Relaxed point defects in BeRb2O2 (P21/c)

Each is one defect in a periodic cell, named by the atoms that it adds and removes. Nearby atoms may have rearranged, and its site needn't be the most stable one. Unless it was free, the lattice is the bulk crystal's, which may come from another functional.

One O vacancy (Be16O31Rb32, charge +2), relaxed in r2SCAN:
79
Lattice="-10.2367 0 -5.4861 2.57 0 -11.4567 1.285 -11.0381 -5.7283" pbc="T T T"
Be -6.16 -6.196 -19.369
O -6.927 -4.878 -18.878
O -5.005 -6.896 -18.75
Rb -4.787 -9.671 -18.571
O -1.843 -10.243 -17.924
Rb -2.447 -7.251 -17.655
Be -6.936 -10.525 -16.612
Be -1.039 -10.517 -16.56
Rb -7.051 -3.799 -16.202
O -7.248 -0.944 -16.107
O -5.809 -9.775 -15.999
O 0.078 -9.774 -15.926
Rb 0.324 -6.977 -15.804
Rb -5.538 -6.923 -15.839
O -4.376 -4.416 -15.451
Rb 2.77 -9.404 -15.177
Rb -4.552 -1.781 -14.956
Rb -3.19 -9.323 -14.932
O -2.649 -6.52 -14.934
Be -3.305 -5.087 -14.68
Be -1.732 -6.041 -13.715
Be -7.53 -5.978 -13.607
O -2.377 -4.581 -13.477
Rb -1.674 -1.564 -13.48
O -8.195 -4.55 -13.354
Rb -7.64 -1.741 -13.366
Rb -6.275 -9.285 -13.339
Rb -0.416 -9.623 -13.069
O -0.658 -6.767 -13.001
O -6.471 -6.648 -12.82
Rb 0.459 -4.128 -12.675
O 0.952 -1.192 -12.573
O 2.489 -10.248 -12.472
Rb -5.3 -4.13 -12.453
O -5.028 -1.273 -12.303
O -3.613 -10.125 -12.177
Rb 1.946 -7.315 -12.153
O -8.631 -10.238 -12.062
Rb -3.788 -7.261 -12.11
Be 2.038 -0.489 -11.849
Be -3.894 -0.527 -11.697
Be -2.663 -10.618 -10.965
Rb -2.525 -3.738 -10.687
Rb -8.388 -3.788 -10.641
O -8.975 -0.819 -10.396
O -3.092 -0.795 -10.344
O -1.594 -9.922 -10.202
Rb -1.048 -6.931 -10.16
Rb -6.677 -6.837 -10.043
O 0.068 -4.308 -9.821
Rb -0.186 -1.45 -9.749
Rb -6.04 -1.367 -9.73
O -3.89 -6.143 -9.451
O -5.823 -4.134 -9.528
Rb 1.072 -9.485 -9.369
O 1.791 -6.487 -9.335
Be 1.14 -5.029 -9.098
Rb -4.051 -8.965 -9.008
Be -4.662 -4.839 -8.926
Be -3.136 -5.941 -8.055
Rb -9.28 -2.036 -7.834
Rb -3.353 -1.679 -7.652
O -3.839 -4.579 -7.58
O -2.181 -6.844 -7.353
Rb -1.516 -9.604 -7.101
Rb -0.92 -4.086 -7.021
O -0.665 -1.285 -6.894
Rb -6.718 -4.18 -6.775
Rb 0.642 -7.153 -6.518
Be 0.451 -0.538 -6.267
Be -5.831 -0.146 -5.75
O -7.351 -0.169 -5.688
Be -8.852 -0.009 -5.471
O -4.755 -0.932 -4.881
Rb -3.815 -3.897 -4.834
Rb -1.625 -1.478 -4.254
O -0.99 -4.245 -4.041
O 0.68 -6.492 -3.764
Be -0.024 -5.117 -3.319

One O vacancy (Be16O31Rb32, charge +1, atomic moments summing to 0.5 μB), relaxed in r2SCAN:
79
Lattice="-10.2367 0 -5.4861 2.57 0 -11.4567 1.285 -11.0381 -5.7283" pbc="T T T"
Be -6.181 -6.098 -19.33
O -6.962 -4.775 -18.904
O -5.06 -6.776 -18.634
Rb -4.727 -9.582 -18.508
O -1.828 -10.21 -17.853
Rb -2.483 -7.155 -17.656
Be -6.942 -10.514 -16.616
Be -0.996 -10.501 -16.517
Rb -7.023 -3.81 -16.223
O -7.292 -1.027 -16.206
O 0.154 -9.78 -15.917
O -5.879 -9.73 -15.943
Rb 0.337 -6.997 -15.806
Rb -5.544 -6.897 -15.769
O -4.353 -4.377 -15.386
Rb 2.895 -9.415 -15.197
Rb -4.618 -1.679 -14.978
Rb -3.209 -9.316 -14.938
O -2.658 -6.519 -14.902
Be -3.298 -5.081 -14.626
Be -1.731 -6.066 -13.68
Be -7.537 -5.919 -13.595
Rb -1.753 -1.567 -13.507
O -2.372 -4.611 -13.41
O -8.202 -4.488 -13.373
Rb -7.587 -1.68 -13.373
Rb -6.298 -9.271 -13.235
Rb -0.417 -9.657 -13.09
O -0.645 -6.799 -12.993
O -6.484 -6.578 -12.794
Rb 0.455 -4.116 -12.667
O 0.843 -1.227 -12.601
O 2.464 -10.223 -12.462
Rb -5.273 -4.1 -12.428
O -3.68 -10.252 -12.282
O -8.646 -10.381 -12.232
Rb 1.983 -7.324 -12.172
O -4.996 -1.256 -12.247
Rb -3.828 -7.319 -12.048
Be 2.003 -0.569 -11.936
Be -3.871 -0.503 -11.637
Be -2.758 -10.685 -11.029
Rb -2.529 -3.704 -10.668
Rb -8.336 -3.787 -10.635
O -8.917 -0.862 -10.461
O -1.672 -9.974 -10.287
O -3.06 -0.769 -10.287
Rb -1.047 -6.929 -10.163
Rb -6.685 -6.789 -9.963
O 0.04 -4.309 -9.825
Rb -0.136 -1.448 -9.755
Rb -6.052 -1.307 -9.651
O -5.752 -4.055 -9.47
Rb 1.079 -9.476 -9.423
O -3.845 -6.104 -9.436
O 1.79 -6.455 -9.319
Be 1.129 -5.001 -9.104
Rb -4.035 -8.979 -8.963
Be -4.626 -4.819 -8.875
Be -3.097 -5.95 -8.032
Rb -9.226 -1.989 -7.894
Rb -3.334 -1.721 -7.649
O -3.829 -4.621 -7.503
O -2.118 -6.847 -7.359
Rb -1.496 -9.623 -7.101
Rb -0.895 -4.094 -6.994
O -0.656 -1.296 -6.903
Rb -6.709 -4.031 -6.73
Rb 0.713 -7.2 -6.489
Be 0.465 -0.548 -6.288
O -7.401 -0.582 -6.05
Be -5.898 -0.323 -5.903
Be -8.842 -0.114 -5.579
O -4.811 -1.019 -4.946
Rb -3.824 -3.891 -4.791
Rb -1.624 -1.464 -4.243
O -1.044 -4.248 -4.075
O 0.677 -6.444 -3.734
Be -0.05 -5.07 -3.335

One Rb vacancy (Be16O32Rb31, charge -1), loosely relaxed in r2SCAN:
79
Lattice="-10.2367 0 -5.4861 2.57 0 -11.4567 1.285 -11.0381 -5.7283" pbc="T T T"
Be -6.543 -5.953 -19.524
O -7.13 -4.51 -19.215
O -5.693 -6.83 -18.693
Rb -4.635 -9.423 -18.43
O -1.776 -10.367 -17.951
Be -1.023 -10.637 -16.575
Be -6.847 -10.514 -16.438
Rb -7.055 -3.771 -16.296
Rb -0.132 -6.993 -16.109
O -7.484 -0.913 -16.114
O 0.011 -9.852 -15.851
Rb -5.478 -6.968 -15.762
O -5.777 -9.783 -15.72
O -4.43 -4.261 -15.357
Rb -4.624 -1.409 -15.329
Rb -3.079 -9.27 -15.011
Rb 2.693 -9.104 -14.932
O -2.789 -6.459 -14.865
Be -3.375 -5.006 -14.616
Be -1.805 -6.019 -13.694
Be -7.502 -6.044 -13.585
Rb -1.805 -1.715 -13.525
O -2.432 -4.567 -13.392
Rb -7.559 -1.627 -13.357
O -8.136 -4.595 -13.308
Rb -0.353 -9.606 -12.993
O -0.726 -6.772 -13.012
Rb -6.137 -9.64 -12.843
O -6.469 -6.804 -12.842
Rb 0.411 -4.095 -12.724
O 0.851 -1.243 -12.657
Rb -5.313 -4.132 -12.481
O -5.01 -1.306 -12.41
O -3.258 -10.212 -12.208
O 2.529 -10.141 -12.249
Rb -3.809 -7.337 -12.053
Rb 1.891 -7.26 -12.065
Be 1.891 -0.498 -11.909
Be -3.871 -0.619 -11.762
Be -2.425 -10.528 -10.871
Be -8.123 -10.513 -10.656
Rb -2.488 -3.808 -10.626
Rb -8.345 -3.743 -10.578
O -3.062 -0.948 -10.413
O -8.83 -0.874 -10.349
O -1.365 -9.767 -10.161
Rb -1.041 -6.953 -10.135
Rb -6.853 -6.957 -9.958
O -7.092 -9.773 -9.888
O 0.174 -4.27 -9.833
Rb -0.097 -1.431 -9.762
O -5.793 -4.271 -9.603
Rb -5.93 -1.442 -9.602
O -3.941 -6.345 -9.413
Rb 1.298 -9.375 -9.261
O 1.827 -6.469 -9.346
Be 1.207 -5.016 -9.076
Rb -4.371 -9.147 -9.017
Be -4.636 -4.971 -8.989
Be -3.115 -6.044 -8.067
O -3.714 -4.588 -7.744
Rb -3.139 -1.721 -7.727
Rb -8.895 -1.742 -7.64
O -2.002 -6.807 -7.44
Rb -1.624 -9.619 -7.202
Rb -0.876 -4.149 -6.979
O -0.482 -1.282 -6.888
Rb -6.701 -4.404 -6.839
O -6.298 -1.365 -6.72
O 1.267 -10.108 -6.473
Rb 0.638 -7.264 -6.526
Be 0.563 -0.51 -6.174
Be -5.237 -0.563 -6.066
Rb -4.093 -3.758 -5.015
O -4.371 -0.89 -4.765
O -1.52 -4.238 -4.171
Rb -1.482 -1.454 -4.102
O 0.399 -6.253 -3.966
Be -0.365 -4.916 -3.555

One Be vacancy (Be15O32Rb32, charge -2), relaxed in r2SCAN:
79
Lattice="-10.2367 0 -5.4861 2.57 0 -11.4567 1.285 -11.0381 -5.7283" pbc="T T T"
Be -6.181 -5.922 -19.296
O -6.863 -4.508 -19.046
Rb -4.879 -9.488 -18.592
O -5.17 -6.624 -18.471
O -2.167 -10.198 -17.931
Rb -2.453 -7.279 -17.659
Be -1.332 -10.584 -16.642
Be -6.902 -10.545 -16.516
Rb -6.859 -3.956 -16.255
O -0.346 -9.797 -15.874
O -5.893 -9.734 -15.787
Rb 3.522 -9.72 -15.778
Rb 0.388 -7.128 -15.709
Rb -5.471 -6.983 -15.631
Rb -5.01 -1.071 -15.544
O -4.217 -4.241 -15.298
O -2.581 -6.489 -14.919
Rb -3.237 -9.355 -14.828
Be -3.231 -5.068 -14.569
Rb -2.227 -1.827 -13.651
Be -1.687 -6.109 -13.639
Be -7.561 -6.007 -13.613
Rb -7.847 -1.819 -13.518
O -8.318 -4.68 -13.151
O -2.413 -4.741 -13.242
Rb -0.305 -9.642 -13.058
O -0.555 -6.812 -13
O -6.495 -6.762 -12.923
Rb -6.444 -9.644 -12.554
O 0.291 -1.361 -12.6
O -5.245 -1.276 -12.572
Rb -5.331 -4.057 -12.523
Rb 0.529 -4.078 -12.528
O 2.505 -10.233 -12.356
Rb 2.13 -7.421 -12.286
O -3.22 -10.118 -12.173
Be 1.626 -0.769 -12.067
Rb -3.911 -7.324 -12.008
Be -4.156 -0.551 -11.869
Be -2.342 -10.51 -10.9
O 2.393 -1.397 -10.838
Rb -2.523 -3.738 -10.653
O -3.304 -0.951 -10.569
Rb -8.333 -3.685 -10.473
O -8.872 -0.898 -10.388
O -1.298 -9.734 -10.191
Rb -1.028 -6.928 -10.182
Rb -6.776 -6.772 -9.985
O -6.628 -9.397 -9.853
Rb -0.323 -1.346 -9.843
Rb -6.045 -1.353 -9.651
O -0.031 -4.262 -9.626
O -5.637 -4.117 -9.597
O 1.894 -6.291 -9.493
Rb 1.339 -9.247 -9.364
O -3.798 -6.198 -9.386
Rb -4.164 -9.103 -9.062
Be 1.114 -4.97 -9.026
Be -4.564 -4.879 -8.921
Be -3.059 -5.965 -7.991
Rb -3.243 -1.719 -7.779
O -3.777 -4.599 -7.558
Rb -8.918 -1.646 -7.573
Rb -1.682 -9.741 -7.195
O -2.1 -6.807 -7.236
O 0.944 -10.489 -7.007
Rb -0.905 -4.028 -6.895
O -0.595 -1.295 -6.869
O -6.281 -1.194 -6.783
Rb -6.533 -3.998 -6.738
Rb 0.54 -7.116 -6.457
Be 0.499 -0.554 -6.198
Be -5.205 -0.467 -6.072
O -4.273 -0.903 -4.852
Rb -3.76 -3.814 -4.825
O -1.17 -4.298 -4.067
Rb -1.493 -1.327 -3.895
O 0.648 -6.38 -3.648
Be -0.082 -4.984 -3.342

One Be vacancy (Be15O32Rb32, charge -1, atomic moments summing to 0.8 μB), loosely relaxed in r2SCAN:
79
Lattice="-10.2367 0 -5.4861 2.57 0 -11.4567 1.285 -11.0381 -5.7283" pbc="T T T"
Be -6.161 -5.974 -19.287
O -6.849 -4.56 -19.027
Rb -4.863 -9.504 -18.528
O -5.114 -6.668 -18.5
O -2.093 -10.196 -17.957
Rb -2.442 -7.258 -17.642
Be -1.277 -10.571 -16.641
Be -6.921 -10.533 -16.531
Rb -6.884 -3.971 -16.244
O -7.806 -1.352 -16.241
O -0.255 -9.807 -15.892
O -5.92 -9.722 -15.789
Rb 0.378 -7.101 -15.719
Rb -5.464 -6.97 -15.651
Rb 3.245 -9.644 -15.498
Rb -5.011 -1.147 -15.548
O -4.238 -4.208 -15.298
O -2.595 -6.461 -14.921
Rb -3.253 -9.368 -14.822
Be -3.234 -5.027 -14.581
Be -1.689 -6.077 -13.651
Rb -2.171 -1.807 -13.672
Be -7.557 -6.033 -13.607
Rb -7.819 -1.833 -13.483
O -2.384 -4.685 -13.274
O -8.305 -4.696 -13.164
Rb -0.319 -9.634 -13.066
O -0.574 -6.795 -12.998
O -6.491 -6.787 -12.911
O 0.492 -1.284 -12.661
Rb -6.393 -9.631 -12.61
Rb 0.51 -4.075 -12.579
O -5.186 -1.257 -12.584
Rb -5.341 -4.048 -12.537
O 2.538 -10.248 -12.416
Rb 2.104 -7.412 -12.248
O -3.296 -10.079 -12.12
Rb -3.874 -7.261 -12.059
Be 1.73 -0.677 -11.957
Be -4.098 -0.541 -11.873
Be -2.379 -10.517 -10.887
Rb -2.549 -3.762 -10.649
O -3.268 -0.925 -10.557
Rb -8.379 -3.677 -10.484
O -8.924 -0.858 -10.383
O -1.335 -9.762 -10.153
Rb -1.025 -6.929 -10.18
Rb -6.785 -6.72 -10.013
O -6.784 -9.438 -9.843
Rb -0.327 -1.393 -9.824
O 0.006 -4.27 -9.674
Rb -6.05 -1.366 -9.683
O -5.65 -4.128 -9.613
O 1.883 -6.337 -9.475
O -3.846 -6.24 -9.38
Rb 1.323 -9.27 -9.339
Rb -4.233 -9.089 -9.121
Be 1.122 -4.995 -9.034
Be -4.584 -4.895 -8.929
Be -3.07 -5.98 -8.007
Rb -3.262 -1.739 -7.783
O -3.763 -4.598 -7.591
Rb -8.953 -1.686 -7.597
O -2.097 -6.819 -7.265
Rb -1.702 -9.687 -7.193
Rb -0.891 -4.065 -6.926
O -0.6 -1.293 -6.899
O 0.991 -10.336 -6.788
O -6.318 -1.176 -6.809
Rb -6.544 -4.002 -6.742
Rb 0.564 -7.186 -6.434
Be 0.494 -0.545 -6.235
Be -5.233 -0.471 -6.087
Rb -3.749 -3.857 -4.854
O -4.283 -0.932 -4.891
O -1.125 -4.311 -4.07
Rb -1.499 -1.392 -4.02
O 0.642 -6.442 -3.62
Be -0.063 -5.028 -3.329

One interstitial O atom (Be16O33Rb32, charge -2), loosely relaxed in r2SCAN:
81
Lattice="-10.2367 0 -5.4861 2.57 0 -11.4567 1.285 -11.0381 -5.7283" pbc="T T T"
Be -6.406 -5.923 -19.365
O -6.988 -4.459 -19.167
O -5.546 -6.751 -18.492
Rb -4.71 -9.656 -18.288
Rb -2.933 -6.645 -17.636
O -2.174 -9.004 -17.183
Be -1.166 -10.166 -16.781
Be -7.084 -10.565 -16.495
Rb -6.975 -3.669 -16.316
O 0.205 -9.784 -16.018
Rb -0.109 -7.137 -16.044
O -7.335 -0.908 -15.975
O -6.232 -9.771 -15.581
Rb -5.612 -6.974 -15.601
O -4.326 -4.243 -15.424
Rb -4.4 -1.336 -15.085
Rb 2.71 -9.193 -14.965
Rb -3.404 -9.352 -14.848
O -2.811 -6.465 -14.809
Be -3.337 -4.995 -14.601
Rb -1.34 -1.947 -13.792
Be -1.813 -6.043 -13.654
Be -7.617 -5.98 -13.58
Rb -7.652 -1.705 -13.374
O -2.429 -4.584 -13.343
O -8.242 -4.54 -13.339
Rb -0.511 -9.681 -13.231
O -0.708 -6.785 -13.003
O -6.622 -6.733 -12.78
Rb -6.135 -9.551 -12.661
O 1.25 -1.338 -12.696
Rb 0.536 -4.238 -12.646
Rb -5.348 -4.119 -12.512
O -2.448 -0.216 -12.382
O 2.378 -10.147 -12.334
O -4.989 -1.388 -12.3
Rb 1.92 -7.388 -12.104
Rb -3.87 -7.272 -11.998
O -3.362 -10.002 -11.937
Be 2.106 -0.521 -11.804
Be -3.726 -0.774 -11.662
Be -2.367 -10.504 -10.803
Rb -2.582 -3.665 -10.676
Rb -8.31 -3.832 -10.587
O -8.907 -1.016 -10.611
Be -7.984 -10.512 -10.491
Rb -1.066 -7.001 -10.161
O -1.24 -9.841 -10.1
O -3.437 -0.583 -10.121
Rb -0.371 -1.305 -10.028
Rb -6.834 -7.019 -9.876
O 0.069 -4.25 -9.869
O -6.95 -9.778 -9.729
Rb -6.061 -1.384 -9.702
O -5.774 -4.247 -9.583
O 1.803 -6.397 -9.405
O -3.921 -6.312 -9.387
Rb 1.323 -9.248 -9.111
Be 1.136 -4.967 -9.14
Be -4.641 -4.965 -8.954
Rb -4.293 -9.198 -8.582
Be -3.074 -6.01 -8.066
Rb -8.922 -1.564 -7.82
O -3.784 -4.619 -7.657
Rb -3.299 -1.761 -7.721
O -1.956 -6.748 -7.444
Rb -1.43 -9.784 -7.178
Rb -0.877 -4.05 -7.06
O -0.607 -1.265 -7.109
Rb -6.749 -3.821 -6.899
O -6.314 -1.139 -6.75
Rb 0.542 -7.195 -6.392
Be 0.451 -0.54 -6.385
O 1.386 -10.073 -6.293
Be -5.223 -0.435 -6.027
Rb -3.881 -3.849 -4.98
O -4.198 -0.977 -4.934
Rb -1.379 -1.452 -4.279
O -1.313 -4.248 -4.192
O 0.523 -6.316 -3.782
Be -0.215 -4.938 -3.488

One interstitial O atom (Be16O33Rb32, charge -1, atomic moments summing to 0.9 μB), loosely relaxed in r2SCAN:
81
Lattice="-10.2367 0 -5.4861 2.57 0 -11.4567 1.285 -11.0381 -5.7283" pbc="T T T"
Be -6.368 -5.933 -19.354
O -6.969 -4.476 -19.146
O -5.455 -6.73 -18.503
Rb -4.796 -9.617 -18.397
O -1.389 -10.988 -18.263
Rb -2.862 -6.732 -17.639
O -2.207 -9.218 -17.266
Be -1.162 -10.338 -16.631
Be -7.031 -10.552 -16.468
Rb -6.948 -3.712 -16.3
Rb 0.029 -7.101 -15.966
O -7.384 -0.903 -16.015
O 0.138 -9.852 -15.945
O -6.135 -9.76 -15.596
Rb -5.595 -6.972 -15.6
O -4.294 -4.28 -15.446
Rb -4.468 -1.34 -15.162
Rb 2.66 -9.219 -14.977
Rb -3.381 -9.396 -14.806
O -2.751 -6.503 -14.834
Be -3.304 -5.027 -14.625
Be -1.77 -6.054 -13.66
Rb -1.437 -1.863 -13.71
Be -7.605 -5.976 -13.584
O -2.402 -4.601 -13.371
Rb -7.651 -1.705 -13.372
O -8.238 -4.539 -13.326
Rb -0.466 -9.645 -13.108
O -0.665 -6.782 -12.995
O -6.599 -6.732 -12.798
Rb -6.17 -9.56 -12.675
Rb 0.525 -4.188 -12.656
O 1.121 -1.294 -12.688
Rb -5.338 -4.118 -12.524
O 2.422 -10.155 -12.314
O -5.052 -1.367 -12.339
Rb 1.962 -7.355 -12.104
Rb -3.866 -7.233 -12.016
O -3.356 -10.004 -11.944
Be 2.023 -0.492 -11.825
Be -3.84 -0.707 -11.74
Be -2.37 -10.514 -10.795
Rb -2.559 -3.721 -10.678
Rb -8.323 -3.814 -10.574
Be -8.032 -10.503 -10.535
O -8.894 -0.985 -10.535
O -3.334 -0.618 -10.247
O -1.271 -9.829 -10.075
Rb -1.05 -6.987 -10.14
Rb -6.845 -6.986 -9.912
Rb -0.238 -1.364 -9.891
O -6.98 -9.772 -9.792
O 0.058 -4.249 -9.844
Rb -6.039 -1.396 -9.707
O -5.749 -4.239 -9.619
O 1.809 -6.388 -9.406
O -3.886 -6.293 -9.398
Rb 1.323 -9.271 -9.132
Be 1.136 -4.962 -9.126
Be -4.633 -4.959 -8.966
Rb -4.295 -9.135 -8.849
Be -3.083 -6.003 -8.044
Rb -3.275 -1.753 -7.754
Rb -8.952 -1.604 -7.753
O -3.817 -4.628 -7.634
O -1.997 -6.756 -7.381
Rb -1.529 -9.679 -7.154
Rb -0.884 -4.065 -7.02
O -0.594 -1.265 -7.035
Rb -6.711 -3.851 -6.904
O -6.287 -1.147 -6.789
Rb 0.578 -7.173 -6.4
O 1.321 -10.054 -6.315
Be 0.473 -0.537 -6.32
Be -5.216 -0.443 -6.041
Rb -3.876 -3.813 -4.951
O -4.214 -0.975 -4.918
O -1.3 -4.276 -4.167
Rb -1.406 -1.456 -4.217
O 0.517 -6.353 -3.742
Be -0.202 -4.96 -3.456

One interstitial Rb atom (Be16O32Rb33, charge +1), loosely relaxed in r2SCAN:
81
Lattice="-10.2367 0 -5.4861 2.57 0 -11.4567 1.285 -11.0381 -5.7283" pbc="T T T"
Be -6.215 -5.97 -19.259
O -6.799 -4.506 -19.021
Rb -4.945 -9.57 -18.515
O -5.191 -6.73 -18.505
O -2.075 -10.027 -17.682
Rb -2.533 -7.222 -17.748
Be -7.045 -10.67 -16.549
Be -1.187 -10.485 -16.435
Rb -7.006 -3.816 -16.325
O -7.509 -1.006 -16.301
Rb 0.411 -6.768 -15.906
O -0.125 -9.757 -15.685
O -6.455 -9.621 -15.687
Rb -5.47 -6.955 -15.651
O -4.443 -4.155 -15.469
Rb -4.641 -1.415 -15.544
O -2.303 -5.888 -15.255
Rb 2.573 -9.257 -15.055
Rb -4.173 -10.412 -14.845
Be -3.251 -4.709 -14.804
Rb -2.067 -8.344 -14.392
Be -1.706 -5.616 -13.777
Be -7.574 -5.975 -13.664
Rb -7.523 -1.68 -13.571
Rb -1.928 -1.595 -13.556
O -8.206 -4.543 -13.385
O -2.534 -4.338 -13.414
O -0.782 -6.501 -13.007
O -6.571 -6.736 -12.873
Rb -5.354 -4.059 -12.764
Rb -0.088 -9.888 -12.714
Rb 0.523 -3.912 -12.692
O 0.667 -1.142 -12.703
Rb -6.315 -9.433 -12.642
O 2.575 -10.505 -12.515
O -4.977 -1.193 -12.531
O -3.319 -9.963 -12.18
Rb 1.935 -7.233 -12.144
Be 1.785 -0.485 -11.999
Rb -3.968 -6.977 -11.825
Be -3.954 -0.451 -11.757
Be -2.45 -10.406 -10.893
Be -8.228 -10.576 -10.71
Rb -8.448 -3.981 -10.68
Rb -2.524 -3.734 -10.699
O -8.737 -1.151 -10.528
O -3.118 -0.902 -10.473
O -1.338 -9.746 -10.176
Rb -1.044 -6.925 -10.153
O -5.402 -4.673 -9.961
Rb -5.922 -2.148 -10.02
O -7.205 -9.849 -9.918
Rb -6.859 -7.05 -9.854
O 0.096 -4.222 -9.891
Rb -0.168 -1.402 -9.815
O 1.852 -6.363 -9.495
Rb 1.252 -9.178 -9.164
Be 1.168 -4.95 -9.181
Rb -4.537 -9.472 -9.057
O -3.915 -6.77 -9.036
Be -4.467 -5.287 -8.996
Be -2.961 -6.166 -7.916
O -3.632 -4.706 -7.774
Rb -3.179 -1.792 -7.832
Rb -8.837 -1.651 -7.744
Rb -1.742 -9.549 -7.212
O -1.816 -6.771 -7.211
Rb -0.827 -4.145 -7.105
O -6.107 -1.176 -7.114
O -0.611 -1.456 -6.882
Rb -6.509 -4.094 -6.826
O 1.126 -10.059 -6.452
Rb 0.743 -7.223 -6.376
Be 0.607 -0.848 -6.315
Be -5.2 -0.401 -6.209
Rb -3.623 -3.673 -5.067
O -4.426 -0.793 -4.887
O -1.074 -4.2 -4.072
Rb -1.455 -1.357 -4.065
O 0.566 -6.398 -3.577
Be -0.047 -4.936 -3.303

One interstitial Be atom (Be17O32Rb32, charge +2), loosely relaxed in r2SCAN:
81
Lattice="-10.2367 0 -5.4861 2.57 0 -11.4567 1.285 -11.0381 -5.7283" pbc="T T T"
Be -6.427 -5.946 -19.413
O -6.995 -4.495 -19.027
O -5.534 -6.857 -18.655
Rb -4.901 -9.607 -18.502
O -2.069 -10 -17.651
Rb -2.707 -7.173 -17.615
Be -7.014 -10.612 -16.509
Be -1.127 -10.472 -16.435
Rb -6.93 -3.827 -16.341
O -7.61 -1.032 -16.17
O 0.005 -9.794 -15.754
Rb 0.203 -7.004 -15.817
O -6.052 -9.888 -15.698
Rb -5.588 -7.008 -15.675
O -4.188 -4.393 -15.633
Rb -4.686 -1.468 -15.533
Rb 2.642 -9.179 -14.985
Rb -3.372 -9.444 -14.837
O -2.745 -6.652 -14.834
Be -3.242 -5.153 -14.77
Be -1.771 -6.099 -13.686
Be -7.563 -5.921 -13.657
O -8.005 -4.39 -13.65
O -2.364 -4.617 -13.54
Rb -7.538 -1.639 -13.465
Rb -2.097 -1.772 -13.39
Rb -0.564 -9.47 -12.987
O -0.634 -6.738 -12.994
Rb -6.23 -9.541 -12.771
Rb -5.153 -4.018 -12.828
O -6.656 -6.638 -12.719
Rb 0.416 -4.124 -12.603
O 0.519 -1.304 -12.494
O -4.91 -1.2 -12.541
O 2.359 -10.2 -12.326
O -3.377 -10.03 -12.092
Rb 1.905 -7.255 -12.084
Rb -3.958 -7.16 -11.902
Be 1.706 -0.629 -11.921
Be -3.945 -0.422 -11.708
Rb -7.738 -4.321 -10.945
Be -8.26 -10.653 -10.765
Be -2.493 -10.398 -10.828
Rb -2.588 -3.768 -10.696
O -8.939 -1.079 -10.546
O -3.092 -0.869 -10.433
O -1.351 -9.722 -10.169
Rb -1.119 -6.951 -10.077
O -7.268 -9.859 -9.992
O 0.022 -4.309 -9.871
Rb -6.789 -7.134 -9.794
O -5.302 -4.346 -9.785
Rb -5.983 -1.583 -9.762
Rb -0.197 -1.467 -9.758
O 1.761 -6.451 -9.364
Rb 1.273 -9.247 -9.279
Be 1.183 -4.958 -9.228
Rb -4.544 -9.469 -8.995
O -3.972 -6.675 -9.042
Be -4.462 -5.172 -8.887
Be -3.064 -6.234 -7.813
Rb -3.245 -1.848 -7.79
Rb -8.913 -1.662 -7.713
O -3.705 -4.778 -7.533
Rb -1.78 -9.615 -7.141
O -1.936 -6.895 -7.125
Rb -0.824 -4.357 -7.108
Rb -6.68 -4.134 -7.043
O -6.164 -1.312 -6.859
O 1.166 -10.307 -6.622
O -0.575 -1.566 -6.548
Rb 0.771 -7.432 -6.446
Be 0.412 -0.467 -6.302
Be -5.249 -0.442 -6.073
Be 0.181 -2.193 -5.312
Rb -4.099 -3.547 -4.993
O -4.478 -0.756 -4.697
O -0.096 -3.396 -4.492
O 0.612 -6.047 -3.954
Rb -1.865 -1.159 -3.701
Be 0.243 -4.562 -3.573

O in place of one Rb atom (Be16O33Rb31, charge -1), loosely relaxed in r2SCAN:
80
Lattice="-10.2367 0 -5.4861 2.57 0 -11.4567 1.285 -11.0381 -5.7283" pbc="T T T"
Be -6.553 -5.976 -19.494
O -7.155 -4.542 -19.183
O -5.7 -6.851 -18.664
Rb -4.563 -9.393 -18.372
O -1.726 -10.481 -17.959
Be -1.026 -10.681 -16.543
Be -6.871 -10.479 -16.416
Rb -7.034 -3.762 -16.269
O -7.492 -0.933 -16.104
Rb -0.046 -7.034 -15.924
O 0.013 -9.902 -15.813
O -5.791 -9.747 -15.717
Rb -5.49 -6.948 -15.748
O -4.429 -4.266 -15.337
Rb -4.631 -1.409 -15.295
Rb -3.079 -9.28 -15.003
Rb 2.735 -9.119 -14.868
O -2.837 -6.488 -14.786
Be -3.377 -5.007 -14.59
Be -1.822 -6.022 -13.657
Be -7.561 -6.036 -13.589
Rb -1.779 -1.711 -13.561
O -2.406 -4.551 -13.397
O -8.131 -4.549 -13.39
Rb -7.539 -1.575 -13.338
Rb -0.384 -9.629 -12.973
O -0.718 -6.775 -13.006
Rb -6.191 -9.657 -12.845
O -6.575 -6.812 -12.804
Rb 0.412 -4.083 -12.733
O 0.849 -1.234 -12.656
Rb -5.344 -4.164 -12.46
O -5.015 -1.355 -12.372
O -3.315 -10.214 -12.187
O 2.494 -10.129 -12.224
Rb -3.898 -7.364 -12.102
Rb 1.904 -7.252 -12.029
Be 1.881 -0.497 -11.89
Be -3.872 -0.673 -11.727
Be -2.473 -10.543 -10.859
Rb -2.509 -3.756 -10.66
Be -8.137 -10.528 -10.622
Rb -8.425 -3.707 -10.624
O -3.12 -0.942 -10.333
O -8.864 -0.828 -10.292
Rb -1.118 -6.923 -10.199
O -1.446 -9.759 -10.123
Rb -6.855 -6.935 -9.881
O -7.126 -9.778 -9.838
O 0.108 -4.303 -9.845
Rb -0.085 -1.449 -9.733
O -3.961 -6.184 -9.571
O -5.932 -4.211 -9.624
Rb -5.969 -1.42 -9.574
O 1.726 -6.506 -9.3
Rb 1.207 -9.399 -9.231
Be 1.161 -5.024 -9.098
Be -4.71 -4.848 -9.084
Rb -4.378 -9.128 -8.987
Be -3.364 -6.011 -8.097
O -3.807 -4.507 -7.809
Rb -3.168 -1.709 -7.675
Rb -8.937 -1.796 -7.621
O -1.97 -6.713 -7.497
Rb -1.685 -9.596 -7.125
O -3.351 -7.249 -7.087
Rb -0.929 -4.118 -7.035
O -0.467 -1.308 -6.851
Rb -6.726 -4.399 -6.84
O -6.37 -1.354 -6.694
Rb 0.729 -7.294 -6.462
O 1.248 -10.103 -6.431
Be -5.28 -0.579 -6.06
Be 0.554 -0.505 -6.137
Rb -4.064 -3.858 -5.02
O -4.371 -0.938 -4.799
O -1.469 -4.243 -4.218
Rb -1.526 -1.482 -4.1
O 0.405 -6.281 -3.945
Be -0.346 -4.933 -3.553
